Relaxed structures from a DFT study of Cu(111) under a methylated silica monolayer that faces it with 2 methyl groups and 2 hydroxyl groups per Si8O12 cell

They can include metastable forms and reference structures, such as a clean host or a free molecule. Learned potentials proposed many of the starting structures, and made any amorphous part.

A slab (C6Cu64H20O14Si8), relaxed in r2SCAN+rVV10 with the first 32 atoms held:
112
Lattice="10.07 0 0 -5.035 8.7208 0 0 0 30" pbc="T T F"
Cu 0 0 7.5
Cu 2.517 0 7.5
Cu 5.035 0 7.5
Cu 7.552 0 7.5
Cu -1.259 2.18 7.5
Cu 1.259 2.18 7.5
Cu 3.776 2.18 7.5
Cu 6.294 2.18 7.5
Cu -2.518 4.36 7.5
Cu 0 4.36 7.5
Cu 2.517 4.36 7.5
Cu 5.035 4.36 7.5
Cu -3.776 6.541 7.5
Cu -1.259 6.541 7.5
Cu 1.259 6.541 7.5
Cu 3.776 6.541 7.5
Cu 0 1.453 9.556
Cu 2.517 1.453 9.556
Cu 5.035 1.453 9.556
Cu 7.552 1.453 9.556
Cu -1.259 3.634 9.556
Cu 1.259 3.634 9.556
Cu 3.776 3.634 9.556
Cu 6.294 3.634 9.556
Cu -2.518 5.814 9.556
Cu 0 5.814 9.556
Cu 2.517 5.814 9.556
Cu 5.035 5.814 9.556
Cu -3.776 7.994 9.556
Cu -1.259 7.994 9.556
Cu 1.259 7.994 9.556
Cu 3.776 7.994 9.556
Cu 1.258 0.727 11.588
Cu 3.779 0.728 11.589
Cu 6.294 0.73 11.586
Cu 8.811 0.724 11.586
Cu 0 2.906 11.588
Cu 2.518 2.906 11.589
Cu 5.038 2.92 11.622
Cu 7.553 2.904 11.59
Cu -1.259 5.085 11.583
Cu 1.261 5.089 11.585
Cu 3.79 5.077 11.609
Cu 6.28 5.081 11.615
Cu -2.518 7.268 11.582
Cu 0.001 7.27 11.583
Cu 2.517 7.271 11.571
Cu 5.038 7.271 11.581
Cu 0 0.002 13.629
Cu 2.516 0.001 13.616
Cu 5.045 -0.001 13.62
Cu 1.26 2.177 13.623
Cu 3.772 2.174 13.621
Cu 6.304 2.169 13.632
Cu 8.813 2.171 13.615
Cu -2.51 4.356 13.609
Cu 0.005 4.362 13.612
Cu 2.51 4.36 13.615
Cu -1.256 6.544 13.598
Cu 1.266 6.549 13.613
Cu -3.772 6.553 13.612
Cu 3.772 6.558 13.581
Cu 2.518 8.719 13.625
Cu 5.039 4.356 13.755
H 2.774 7.241 15.796
H -0.561 3.787 15.898
O 4.939 4.61 16.083
H 4.372 5.402 16.144
H 2.854 0.379 16.182
H 0.24 5.308 16.339
H -1.374 7.529 16.27
O 3.16 6.935 16.637
C -0.519 4.584 16.652
H -1.496 5.077 16.657
H 4.51 0.274 16.787
C -1.495 8.489 16.78
O 6.484 2.952 17.455
Si 5.178 3.909 17.55
O 7.701 0.588 17.794
O 3.91 3.001 17.961
Si 2.759 7.706 18.022
O 1.293 3.052 18.216
Si -0.115 3.854 18.288
O -3.591 7.504 18.431
Si 7.395 2.043 18.473
Si -2.161 8.279 18.48
O 5.382 5.089 18.641
O 1.331 7.177 18.565
O -1.273 2.808 18.744
Si 2.673 2.622 18.952
O 3.918 7.284 19.073
O 2.677 1.014 19.187
Si 5.395 6.607 19.242
O 0.004 5.026 19.416
O -1.152 7.409 19.417
Si 0.247 6.618 19.646
H 5.565 1.283 19.942
C 6.51 1.815 20.077
H 2.936 4.569 20.402
H 6.294 2.783 20.536
C 2.861 3.491 20.566
H 7.127 1.245 20.776
C 5.806 6.517 21.033
H 3.764 3.164 21.087
H 2.004 3.31 21.217
H -3.284 6.054 21.172
C 0.829 6.884 21.372
H 1.832 6.477 21.517
H -4.23 7.515 21.475
H 5.069 5.926 21.581
H 0.855 7.946 21.618
H 0.16 6.391 22.081

A slab (C6Cu64H20O14Si8), relaxed in r2SCAN+rVV10 with the first 32 atoms held:
112
Lattice="10.07 0 0 -5.035 8.7208 0 0 0 30" pbc="T T F"
Cu 0 0 7.5
Cu 2.517 0 7.5
Cu 5.035 0 7.5
Cu 7.552 0 7.5
Cu -1.259 2.18 7.5
Cu 1.259 2.18 7.5
Cu 3.776 2.18 7.5
Cu 6.294 2.18 7.5
Cu -2.518 4.36 7.5
Cu 0 4.36 7.5
Cu 2.517 4.36 7.5
Cu 5.035 4.36 7.5
Cu -3.776 6.541 7.5
Cu -1.259 6.541 7.5
Cu 1.259 6.541 7.5
Cu 3.776 6.541 7.5
Cu 0 1.453 9.556
Cu 2.517 1.453 9.556
Cu 5.035 1.453 9.556
Cu 7.552 1.453 9.556
Cu -1.259 3.634 9.556
Cu 1.259 3.634 9.556
Cu 3.776 3.634 9.556
Cu 6.294 3.634 9.556
Cu -2.518 5.814 9.556
Cu 0 5.814 9.556
Cu 2.517 5.814 9.556
Cu 5.035 5.814 9.556
Cu -3.776 7.994 9.556
Cu -1.259 7.994 9.556
Cu 1.259 7.994 9.556
Cu 3.776 7.994 9.556
Cu 1.259 0.724 11.583
Cu 3.779 0.728 11.585
Cu 6.308 0.716 11.609
Cu 8.798 0.72 11.615
Cu 0 2.907 11.582
Cu 2.519 2.909 11.583
Cu 5.035 2.91 11.572
Cu 7.556 2.91 11.581
Cu -1.259 5.087 11.588
Cu 1.262 5.088 11.589
Cu 3.777 5.09 11.586
Cu 6.294 5.083 11.586
Cu -2.517 7.266 11.588
Cu 0.001 7.266 11.589
Cu 2.52 7.28 11.622
Cu 5.035 7.264 11.59
Cu 2.523 0.001 13.611
Cu -1.254 2.192 13.613
Cu 1.262 2.183 13.597
Cu 3.785 2.187 13.613
Cu 6.291 2.196 13.581
Cu -2.517 4.362 13.629
Cu -0.001 4.361 13.615
Cu 2.528 4.359 13.62
Cu 5.036 4.357 13.627
Cu -1.257 6.537 13.623
Cu 1.254 6.533 13.621
Cu 3.788 6.527 13.631
Cu 6.296 6.531 13.615
Cu -5.027 8.716 13.608
Cu -0.007 8.72 13.615
Cu 2.522 8.715 13.754
H 5.297 2.844 15.799
H -3.081 8.127 15.897
O 7.457 0.215 16.085
H 6.891 1.009 16.15
H 0.373 4.682 16.174
H 2.756 0.926 16.336
H 1.205 3.126 16.281
O 5.691 2.542 16.638
C 1.997 0.203 16.651
H 1.02 0.695 16.66
C 1.062 4.086 16.783
H 2.023 4.609 16.798
O 3.974 7.281 17.454
Si 2.661 8.228 17.548
O 5.191 4.917 17.79
Si 5.299 3.316 18.024
O 1.399 7.306 17.951
O -1.216 7.396 18.205
Si -2.628 8.191 18.284
O -1.03 3.066 18.414
Si 0.38 3.877 18.477
Si 4.887 6.372 18.471
O 7.884 0.683 18.647
O 3.88 2.776 18.58
O -3.781 7.138 18.738
Si 0.157 6.942 18.94
O 6.472 2.911 19.064
Si 7.935 2.204 19.236
O 0.137 5.332 19.167
O 2.522 0.64 19.415
O 1.399 3.041 19.433
Si 2.786 2.227 19.657
H 3.067 5.601 19.948
C 4.008 6.142 20.078
H 5.472 0.16 20.397
H 3.785 7.109 20.536
C 0.355 7.803 20.558
H 4.632 5.579 20.777
C 8.351 2.118 21.027
H 1.255 7.468 21.077
H -0.75 1.633 21.165
H -0.503 7.626 21.21
C 3.371 2.474 21.385
H 4.366 2.048 21.529
H -1.66 3.117 21.462
H 7.602 1.548 21.581
H 3.417 3.535 21.635
H 2.693 1.99 22.09

A slab (C6Cu64H20O14Si8), relaxed in r2SCAN+rVV10 with the first 32 atoms held:
112
Lattice="10.07 0 0 -5.035 8.7208 0 0 0 30" pbc="T T F"
Cu 0 0 7.5
Cu 2.517 0 7.5
Cu 5.035 0 7.5
Cu 7.552 0 7.5
Cu -1.259 2.18 7.5
Cu 1.259 2.18 7.5
Cu 3.776 2.18 7.5
Cu 6.294 2.18 7.5
Cu -2.518 4.36 7.5
Cu 0 4.36 7.5
Cu 2.517 4.36 7.5
Cu 5.035 4.36 7.5
Cu -3.776 6.541 7.5
Cu -1.259 6.541 7.5
Cu 1.259 6.541 7.5
Cu 3.776 6.541 7.5
Cu 0 1.453 9.556
Cu 2.517 1.453 9.556
Cu 5.035 1.453 9.556
Cu 7.552 1.453 9.556
Cu -1.259 3.634 9.556
Cu 1.259 3.634 9.556
Cu 3.776 3.634 9.556
Cu 6.294 3.634 9.556
Cu -2.518 5.814 9.556
Cu 0 5.814 9.556
Cu 2.517 5.814 9.556
Cu 5.035 5.814 9.556
Cu -3.776 7.994 9.556
Cu -1.259 7.994 9.556
Cu 1.259 7.994 9.556
Cu 3.776 7.994 9.556
Cu 1.253 0.728 11.577
Cu 3.779 0.726 11.577
Cu 6.295 0.724 11.587
Cu 8.811 0.726 11.588
Cu 0.001 2.91 11.586
Cu 2.515 2.906 11.582
Cu 5.035 2.905 11.584
Cu 7.555 2.907 11.586
Cu -1.254 5.101 11.619
Cu 1.258 5.087 11.592
Cu 3.772 5.089 11.586
Cu 6.295 5.087 11.585
Cu -2.504 7.258 11.61
Cu -0.013 7.26 11.616
Cu 2.515 7.267 11.586
Cu 5.037 7.269 11.588
Cu 0.001 0.003 13.627
Cu 2.51 0.015 13.582
Cu 5.037 0.013 13.614
Cu 7.555 -0.001 13.621
Cu -1.25 2.176 13.613
Cu 1.261 2.18 13.627
Cu 3.769 2.181 13.614
Cu 6.293 2.178 13.612
Cu 0.009 4.349 13.631
Cu 2.516 4.351 13.621
Cu 5.033 4.36 13.6
Cu 7.55 4.357 13.609
Cu 1.27 6.538 13.618
Cu 3.777 6.545 13.616
Cu 6.284 6.54 13.614
Cu -1.254 6.537 13.755
H 2.48 1.235 15.801
H 7.16 2.438 15.9
O -1.364 6.769 16.088
H 3.372 6.467 16.173
H -1.766 7.657 16.15
H 5.442 2.514 16.334
H 4.311 4.972 16.273
O 2.549 0.746 16.642
C 6.449 2.802 16.653
H 6.518 3.894 16.663
H 2.612 4.99 16.776
C 3.542 5.567 16.775
O -0.679 4.611 17.461
Si -0.859 6.22 17.552
O 0.757 2.375 17.803
Si 2.09 1.48 18.028
O 0.562 6.871 17.95
O 6.84 0.456 18.205
Si 6.868 2.076 18.287
O 5.456 6.858 18.433
Si -0.349 3.368 18.481
Si 4.051 6.038 18.477
O 3.273 2.437 18.572
O -1.974 6.635 18.652
O 8.356 2.538 18.75
Si 1.504 7.761 18.938
O 1.863 0.266 19.077
O 2.904 6.967 19.168
Si -3.306 7.367 19.248
O 5.796 2.568 19.414
O 4.261 4.73 19.424
Si 4.285 3.123 19.65
H 1.228 4.568 19.948
C 0.291 4.021 20.084
H -0.314 8.491 20.394
H -0.436 4.698 20.541
C 0.661 8.025 20.556
H 0.47 3.203 20.786
C -3.432 6.968 21.04
H 0.503 7.08 21.079
H 6.556 5.888 21.18
H 1.243 8.683 21.204
C 3.78 2.744 21.379
H 3.657 1.669 21.529
H 5.753 7.432 21.481
H 2.836 3.231 21.628
H -2.555 7.319 21.587
H 4.536 3.097 22.083

A slab (C6Cu64H20O14Si8), relaxed in r2SCAN+rVV10 with the first 32 atoms held:
112
Lattice="10.07 0 0 -5.035 8.7208 0 0 0 30" pbc="T T F"
Cu 0 0 7.5
Cu 2.517 0 7.5
Cu 5.035 0 7.5
Cu 7.552 0 7.5
Cu -1.259 2.18 7.5
Cu 1.259 2.18 7.5
Cu 3.776 2.18 7.5
Cu 6.294 2.18 7.5
Cu -2.518 4.36 7.5
Cu 0 4.36 7.5
Cu 2.517 4.36 7.5
Cu 5.035 4.36 7.5
Cu -3.776 6.541 7.5
Cu -1.259 6.541 7.5
Cu 1.259 6.541 7.5
Cu 3.776 6.541 7.5
Cu 0 1.453 9.556
Cu 2.517 1.453 9.556
Cu 5.035 1.453 9.556
Cu 7.552 1.453 9.556
Cu -1.259 3.634 9.556
Cu 1.259 3.634 9.556
Cu 3.776 3.634 9.556
Cu 6.294 3.634 9.556
Cu -2.518 5.814 9.556
Cu 0 5.814 9.556
Cu 2.517 5.814 9.556
Cu 5.035 5.814 9.556
Cu -3.776 7.994 9.556
Cu -1.259 7.994 9.556
Cu 1.259 7.994 9.556
Cu 3.776 7.994 9.556
Cu 1.274 0.724 11.619
Cu 3.765 0.72 11.616
Cu 6.293 0.73 11.586
Cu 8.814 0.729 11.586
Cu 0.004 2.907 11.586
Cu 2.518 2.907 11.592
Cu 5.034 2.905 11.587
Cu 7.552 2.908 11.588
Cu -1.259 5.082 11.578
Cu 1.258 5.086 11.582
Cu 3.776 5.083 11.586
Cu 6.297 5.088 11.588
Cu -2.518 7.284 11.61
Cu 0.002 7.27 11.577
Cu 2.517 7.268 11.584
Cu 5.037 7.269 11.585
Cu 7.551 0 13.611
Cu 10.068 -0.001 13.609
Cu -1.256 2.191 13.611
Cu 1.255 2.194 13.631
Cu 3.781 2.192 13.618
Cu 6.296 2.183 13.622
Cu -2.513 4.361 13.628
Cu 0.002 4.363 13.628
Cu 2.51 4.364 13.621
Cu 5.04 4.36 13.617
Cu -1.248 6.527 13.584
Cu 1.258 6.534 13.614
Cu 3.776 6.539 13.6
Cu 6.291 6.534 13.613
Cu 0.014 8.716 13.614
Cu 2.52 0.007 13.755
H -0.151 5.919 15.802
H 8.331 0.67 15.91
O -2.33 8.533 16.095
H 4.856 4.1 16.161
H -1.762 7.741 16.152
H 4.019 5.654 16.268
H 2.49 7.865 16.317
O -0.54 6.219 16.644
H 4.216 8.1 16.684
C 3.237 8.589 16.657
H 3.195 4.165 16.759
C 4.155 4.689 16.764
O 1.203 1.495 17.475
Si 2.504 0.532 17.557
O -0.021 3.854 17.808
O 3.788 1.436 17.935
Si -0.125 5.457 18.029
O 6.407 1.369 18.191
Si 7.823 0.583 18.288
O 6.224 5.691 18.436
Si 0.293 2.405 18.493
Si 4.81 4.885 18.47
O 1.301 6 18.563
O -2.718 8.087 18.668
O 8.964 1.636 18.772
Si 5.028 1.813 18.923
O -1.282 5.871 19.084
O 5.035 3.422 19.152
Si -2.752 6.565 19.257
O 3.78 5.718 19.416
O 2.664 8.125 19.408
Si 2.398 6.537 19.642
H 2.127 3.176 19.95
C 1.184 2.641 20.092
H -0.271 8.594 20.382
C 4.839 0.951 20.542
H 1.405 1.676 20.554
H 0.569 3.212 20.793
C -3.161 6.647 21.049
H 3.936 1.28 21.061
H 5.696 1.135 21.192
H 5.939 7.129 21.194
C 1.816 6.286 21.371
H -3.215 5.646 21.482
H 0.816 6.699 21.516
H 1.785 5.225 21.623
H -2.411 7.217 21.6
H 2.489 6.78 22.074

A slab (C6Cu64H20O14Si8), relaxed in r2SCAN+rVV10 with the first 32 atoms held:
112
Lattice="10.07 0 0 -5.035 8.7208 0 0 0 30" pbc="T T F"
Cu 0 0 7.5
Cu 2.517 0 7.5
Cu 5.035 0 7.5
Cu 7.552 0 7.5
Cu -1.259 2.18 7.5
Cu 1.259 2.18 7.5
Cu 3.776 2.18 7.5
Cu 6.294 2.18 7.5
Cu -2.518 4.36 7.5
Cu 0 4.36 7.5
Cu 2.517 4.36 7.5
Cu 5.035 4.36 7.5
Cu -3.776 6.541 7.5
Cu -1.259 6.541 7.5
Cu 1.259 6.541 7.5
Cu 3.776 6.541 7.5
Cu 0 1.453 9.556
Cu 2.517 1.453 9.556
Cu 5.035 1.453 9.556
Cu 7.552 1.453 9.556
Cu -1.259 3.634 9.556
Cu 1.259 3.634 9.556
Cu 3.776 3.634 9.556
Cu 6.294 3.634 9.556
Cu -2.518 5.814 9.556
Cu 0 5.814 9.556
Cu 2.517 5.814 9.556
Cu 5.035 5.814 9.556
Cu -3.776 7.994 9.556
Cu -1.259 7.994 9.556
Cu 1.259 7.994 9.556
Cu 3.776 7.994 9.556
Cu 1.26 0.724 11.572
Cu 3.772 0.728 11.586
Cu 6.292 0.727 11.588
Cu 8.813 0.728 11.584
Cu -0.003 2.923 11.61
Cu 2.521 2.908 11.581
Cu 5.034 2.906 11.588
Cu 7.551 2.908 11.589
Cu -1.248 5.083 11.621
Cu 1.245 5.078 11.614
Cu 3.775 5.086 11.582
Cu 6.295 5.09 11.589
Cu -2.516 7.267 11.586
Cu -0.004 7.268 11.589
Cu 2.514 7.267 11.583
Cu 5.036 7.267 11.583
Cu 0.007 0.001 13.612
Cu 2.513 0.001 13.628
Cu 5.025 0.006 13.612
Cu 7.554 0.002 13.611
Cu 1.27 2.168 13.582
Cu 3.776 2.179 13.628
Cu 6.289 2.182 13.623
Cu 8.804 2.171 13.614
Cu 2.526 4.357 13.613
Cu 5.032 4.359 13.615
Cu 7.54 4.359 13.62
Cu -3.775 6.549 13.62
Cu 1.256 6.547 13.607
Cu 3.778 6.541 13.597
Cu -1.267 6.556 13.631
Cu -0.006 4.365 13.755
H 1.246 0.94 15.796
H 1.589 8.445 15.893
H 0.47 3.237 16.148
O 0.069 4.126 16.085
H 5.373 4.443 16.159
H 4.446 5.945 16.27
H 3.309 8.372 16.32
O 1.179 1.43 16.637
C 2.304 8.084 16.644
H 2.237 6.992 16.658
C 5.212 5.342 16.766
H 6.146 5.911 16.767
Si -0.45 4.67 17.545
O -0.632 6.279 17.457
O -2.062 8.519 17.793
O -1.874 4.016 17.93
Si 1.642 0.696 18.022
O 6.95 1.713 18.191
Si 6.926 0.093 18.278
O 3.297 4.053 18.426
Si 4.707 4.864 18.468
Si -0.961 7.523 18.475
O -4.576 8.462 18.57
O 0.656 4.252 18.654
O 0.406 8.349 18.748
Si 7.251 3.13 18.92
O 1.876 1.91 19.069
O 5.852 3.926 19.148
Si 1.996 3.53 19.244
O 4.509 6.169 19.422
O 2.967 8.327 19.402
Si 4.479 7.776 19.646
H -2.546 6.328 19.938
C -1.609 6.874 20.077
H -1.003 2.404 20.382
C 8.092 2.87 20.541
H -0.885 6.198 20.539
H -1.791 7.694 20.776
C 2.121 3.927 21.036
H -1.822 3.816 21.062
H 7.507 2.213 21.188
H 2.194 5.007 21.179
C 4.975 8.16 21.377
H 0.057 0.514 21.526
H 3.009 3.469 21.477
H 1.246 3.568 21.582
H -4.15 7.677 21.63
H 4.217 7.803 22.077

A slab (C6H20O14Si8), relaxed in r2SCAN+rVV10 with the first 48 atoms held:
48
Lattice="10.07 0 0 -5.035 8.7208 0 0 0 30" pbc="T T F"
Si 4.657 5.073 18.186
H 2.603 0.032 15.823
H 6.9 1.204 15.923
H 5.402 5.238 15.853
H 3.668 4.896 15.951
H 4.84 3.606 16.239
H 3.041 8.631 16.171
H 8.563 1.602 16.375
C 4.641 4.669 16.391
C 7.751 0.889 16.53
H -1.005 6.675 16.546
O -0.506 5.847 16.578
O -2.029 8.459 16.642
O 2.483 2.032 17.91
O 1.123 4.325 17.937
Si 2.473 0.419 18.037
Si -0.267 5.155 18.019
Si 7.298 0.806 18.31
O -1.436 4.092 18.386
O 4.312 6.647 18.414
O -4.069 8.673 18.351
O 1.022 8.497 18.509
Si 2.153 3.383 18.777
O 6.118 4.802 18.847
O 6.82 2.254 18.879
O 3.547 4.187 18.985
O 8.57 0.311 19.209
O -0.23 6.28 19.199
Si 4.785 7.992 19.192
O -1.55 8.593 19.169
Si 7.299 3.762 19.252
Si -0.113 7.879 19.487
H 0.502 2.364 20.264
C 1.431 2.922 20.41
H -3.873 6.967 20.9
C 5.33 7.632 20.914
H 2.119 2.298 20.985
H 1.2 3.81 21.003
C 7.643 3.909 21.057
H -2.013 4.892 21.291
C 0.291 8.149 21.261
H -1.706 3.155 21.379
H -4.459 8.547 21.439
H 5.417 0.495 21.473
H 4.538 7.143 21.483
H 1.239 7.672 21.518
H 6.73 3.776 21.64
H -0.484 7.739 21.912

A slab (C6H20O14Si8), relaxed in r2SCAN+rVV10 with the first 48 atoms held:
48
Lattice="10.07 0 0 -5.035 8.7208 0 0 0 30" pbc="T T F"
Si 5.605 1.899 18.36
H -1.462 5.575 15.857
H 2.709 5.813 15.904
H 5.5 2.457 15.972
H 3.874 7.142 16.009
H 6.008 0.784 16.221
H 4.406 5.478 16.272
H 4.302 1.229 16.404
C 3.587 6.181 16.439
C 5.328 1.562 16.574
O 0.103 2.481 16.625
H -0.375 3.321 16.592
O -1.426 5.078 16.676
O -3.104 6.722 17.95
O 0.607 0.313 17.989
Si 0.589 1.933 18.066
Si -1.721 5.891 18.071
Si 3.243 6.349 18.239
O 2.096 2.41 18.424
O -0.53 6.93 18.371
O 2.055 7.433 18.487
O 7.122 2.437 18.587
Si -4.113 7.672 18.824
O 4.597 3.048 18.921
O 2.752 4.94 18.888
O 4.571 6.856 19.036
O 5.365 0.546 19.245
O -0.397 2.471 19.247
O -1.783 4.746 19.206
Si 0.634 7.669 19.236
Si 3.053 3.396 19.293
Si 8.221 3.146 19.543
H -2.401 8.593 20.309
C -3.348 8.065 20.455
H 0.816 5.939 20.948
C 0.65 7.018 20.959
H -3.149 7.156 21.027
C 2.754 3.174 21.098
H -4.001 8.706 21.052
C 7.808 2.948 21.324
H 1.695 3.309 21.332
H 3.045 2.173 21.422
H 6.833 3.39 21.541
H -0.297 7.212 21.465
H 1.449 7.477 21.545
H 7.766 1.892 21.595
H 3.326 3.899 21.68
H -1.521 3.434 21.961

A slab (C6H20O14Si8), relaxed in r2SCAN+rVV10 with the first 48 atoms held:
48
Lattice="10.07 0 0 -5.035 8.7208 0 0 0 30" pbc="T T F"
Si 0.689 3.878 18.091
H 0.144 3.405 15.747
H 1.357 4.684 15.874
H -1.921 7.57 15.915
H 8.458 0.044 16.043
H 1.83 2.999 16.112
H 4.063 0.302 16.274
C 1.035 3.727 16.291
H 6.457 1.789 16.489
O 5.79 2.487 16.55
C -1.246 8.03 16.639
O 7.787 0.215 16.707
H -0.338 7.425 16.687
Si 5.724 3.315 17.94
O 4.443 4.305 17.856
O 3.11 6.605 17.967
O 1.644 0.298 18.225
O 7.062 4.193 18.158
Si 2.912 8.2 18.164
Si -2.023 8.136 18.301
O -0.494 4.962 18.359
O 0.196 2.458 18.715
Si 3.411 5.195 18.748
O 2.018 4.374 18.893
O -2.424 6.668 18.885
O 1.535 8.533 18.923
O 9.194 0.073 18.996
Si -1.977 5.109 19.011
Si 0.493 0.934 19.184
O 5.575 2.291 19.198
O 4.005 0.143 19.371
Si 5.475 0.743 19.694
H 5.056 6.099 20.314
C 4.124 5.536 20.413
C -1.978 4.585 20.779
H -1.678 3.537 20.855
H 4.339 4.605 20.942
C 0.991 0.883 20.956
H 3.44 6.126 21.027
H 1.885 1.491 21.114
H 7.101 4.685 21.225
H -3.816 8.584 21.271
H -1.278 5.181 21.368
C 5.779 0.695 21.507
H 0.198 1.269 21.6
H 6.773 1.08 21.744
H 0.675 8.395 21.887
H 5.047 1.303 22.042

A slab (C6H20O14Si8), relaxed in r2SCAN+rVV10 with the first 48 atoms held:
48
Lattice="10.07 0 0 -5.035 8.7208 0 0 0 30" pbc="T T F"
Si 7.04 0.089 18.106
H 6.568 0.088 15.697
H 1.401 0.899 15.773
H 5.021 4.287 15.938
H 3.225 8.425 16.024
H 4.386 5.913 16.2
H 1.969 7.195 16.264
H 0.415 3.242 16.366
O 0.031 4.129 16.39
C 2.2 8.257 16.362
H 6.093 5.564 16.524
O 1.32 1.419 16.575
C 5.079 5.163 16.587
O -0.509 6.308 17.717
Si -0.446 4.692 17.829
O -1.994 8.521 17.81
Si 1.702 0.687 17.993
O 7.372 1.673 18.221
O -1.931 4.191 18.237
Si 4.674 4.727 18.327
O 3.159 4.138 18.409
O -4.54 8.441 18.447
Si -0.842 7.65 18.58
O 0.493 8.563 18.654
O 5.676 3.591 18.917
Si 7.218 3.089 18.999
O 0.582 4.213 18.998
O 1.883 1.891 19.051
O 3.01 7.978 19.083
Si 2.001 3.496 19.347
O 4.797 6.04 19.29
Si 4.548 7.634 19.466
H -2.334 6.601 20.214
C -1.421 7.2 20.272
H -1.268 2.673 20.814
C 7.739 2.917 20.76
H -0.665 6.612 20.796
H -1.631 8.091 20.868
C 2.372 3.735 21.133
C 4.884 8.109 21.213
H -0.246 0.467 21.346
H 7.18 2.125 21.263
H 7.581 3.847 21.309
H 3.325 3.27 21.393
H 2.442 4.799 21.367
H -4.179 7.818 21.517
H 1.596 3.298 21.764
H 4.175 7.623 21.887
